Relaxed structures from a DFT study of interstitial O in amorphous In-Ga oxide (In:Ga = 1:5)

They can include metastable forms and reference structures, such as a clean host or a free molecule. Learned potentials proposed many of the starting structures, and made any amorphous part.

A periodic cell (Ga60In12O109, charge -2), relaxed in HSE06:
181
Lattice="12.9771 0 0 0 12.9771 0 0 0 12.9771" pbc="T T T"
Ga 5.003 10.425 0.004
Ga 7.91 1.985 0.082
O 6.445 3.158 0.085
O 4.161 4.372 0.113
O 11.219 5.29 0.13
Ga 11.407 7.22 0.089
Ga 2.617 8.163 0.118
Ga 8.345 9.34 0.139
O 12.382 10.068 0.187
O 11.954 2.434 0.287
Ga 12.833 4.133 0.447
In 10.853 11.419 0.44
Ga 4.928 6.028 0.451
O 1.52 3.118 0.714
O 8.366 5.679 0.741
O 2.205 12.668 0.731
O 9.432 2.749 0.938
Ga 2.473 4.827 0.913
O 3.209 6.613 0.894
O 9.996 8.041 0.943
O 5.057 12.205 0.978
Ga 9.79 4.559 1.099
O 3.991 1.69 1.177
In 7.333 12.05 1.246
O 12.717 7.612 1.335
O 7.471 8.134 1.339
O 2.044 9.367 1.432
O 9.007 10.586 1.54
Ga 5.582 2.491 1.566
Ga 10.934 1.716 1.667
O 7.003 1.211 1.79
Ga 0.133 9.492 1.827
O 4.827 9.565 1.819
Ga 2.485 2.347 2.03
Ga 8.933 6.99 2.029
O 10.808 12.875 1.97
O 12.895 4.809 2.216
O 5.583 6.367 2.163
Ga 5.958 8.221 2.311
O 0.305 11.461 2.41
Ga 1.819 12.403 2.48
O 3.035 4.045 2.608
O 9.799 5.359 2.799
Ga 0.068 6.611 2.823
Ga 3.251 9.669 2.754
Ga 4.89 12.273 2.824
O 6.144 3.521 2.955
O 11.27 10.14 3.092
O 6.561 11.533 3.12
Ga 9.49 9.746 3.161
O 3.249 11.473 3.236
O 1.817 1.131 3.297
O 11.626 2.26 3.26
O 1.839 6.387 3.394
Ga 11.762 11.937 3.432
O 0.488 8.644 3.524
Ga 5.827 5.187 3.591
O 9.008 7.997 3.603
O 4.982 0.824 3.804
In 7.063 1.824 3.916
O 8.964 2.549 3.887
In 12.427 4.02 4.09
O 6.204 8.459 4.091
Ga 2.629 4.911 4.247
O 3.479 8.627 4.228
O 7.367 5.821 4.46
O 12.22 6.109 4.453
Ga 10.413 1.749 4.718
In 9.147 4.613 4.673
Ga 1.936 7.682 4.723
O 8.828 10.568 4.676
O 1.381 3.573 4.813
O 4.434 5.138 4.762
O 10.911 12.949 4.75
Ga 7.65 7.622 4.853
Ga 12.629 9.533 4.928
Ga 7.217 11.43 4.859
O 12.835 11.347 5.038
Ga 1.569 1.742 5.096
O 7.51 0.248 5.225
Ga 4.924 9.036 5.441
O 10.927 3.483 5.48
Ga 4.75 1.085 5.601
O 5.88 2.523 5.632
O 11.221 8.643 5.731
O 5.86 10.628 5.754
O 2.366 6.176 5.878
O 0.113 1.193 6.046
Ga 11.587 6.855 6.026
O 1.039 8.705 5.959
O 3.001 1.342 6.143
Ga 11.928 12.428 6.283
O 8.399 3.719 6.372
O 8.105 8.376 6.418
O 10.065 5.916 6.467
O 5.465 7.619 6.552
In 9.487 9.838 6.601
O 3.676 9.899 6.626
O 9.875 1.356 6.656
In 4.419 5.882 6.728
Ga 8.248 0.537 6.906
Ga 6.796 3.208 7.049
O 4.923 12.916 7.003
O 11.002 11.009 7.13
Ga 10.098 3.106 7.206
O 8.236 11.747 7.308
O 12.782 6.488 7.393
Ga 2.129 9.32 7.353
Ga 4.752 11.141 7.429
Ga 1.62 6.099 7.67
O 5.776 4.56 7.813
Ga 0.061 1.604 7.889
Ga 3.347 0.684 8.027
O 3.091 4.841 8.006
O 1.139 10.669 7.968
O 7.319 1.699 8.06
O 11.869 3.034 8.124
O 2.494 7.667 8.131
In 6.862 8.312 8.108
O 12.176 12.974 8.086
Ga 9.61 5.794 8.259
In 12.29 9.889 8.277
O 5.931 10.249 8.541
O 1.776 1.668 8.596
O 8.061 6.604 8.633
O 10.882 8.261 8.638
O 4.532 1.932 8.734
O 9.293 3.93 8.705
O 3.513 11.968 8.842
O 8.521 9.63 8.949
Ga 7.484 11.138 8.851
Ga 4.076 3.683 9.054
Ga 12.261 7.051 9.209
O 11.094 5.63 9.476
O 5.642 7.32 9.472
In 6.612 5.5 9.63
O 0.961 6.049 9.589
O 0.338 8.587 9.608
Ga 11.866 3.955 9.742
Ga 11.828 12.512 9.842
In 6.301 1.364 9.903
Ga 2.028 7.834 10.016
O 3.385 9.206 10.013
O 7.4 12.445 10.126
O 11.697 10.697 10.178
O 12.819 1.092 10.347
O 5.566 3.825 10.271
Ga 2.978 10.978 10.333
Ga 1.588 2.11 10.44
In 9.916 9.031 10.404
Ga 9.003 3.498 10.495
O 10.322 0.315 10.633
O 2.98 3.531 10.633
O 0.461 3.634 10.625
Ga 4.569 7.844 10.82
O 10.728 3.101 10.943
Ga 1.836 5.065 10.923
O 3.195 6.54 10.856
O 8.207 5.093 10.972
O 7.966 2.123 11.093
O 1.264 11.08 11.143
Ga 8.841 12.415 11.266
O 11.531 8.055 11.429
Ga 0.001 9.53 11.393
O 2.27 0.79 11.508
O 5.016 1.361 11.604
Ga 11.55 1.529 11.652
O 8.421 8.13 11.65
O 1.373 8.302 11.825
O 4.051 11.516 11.772
Ga 4.899 3.206 11.877
O 9.47 10.71 11.869
O 5.967 6.498 12.024
Ga 7.825 6.468 12.171
Ga 1.032 12.558 12.25
O 4.344 8.706 12.456
O 12.191 12.822 12.491
O 1.126 5.335 12.633
Ga 3.836 0.257 12.664
O 6.847 10.497 12.847
O 8.527 0.189 12.909
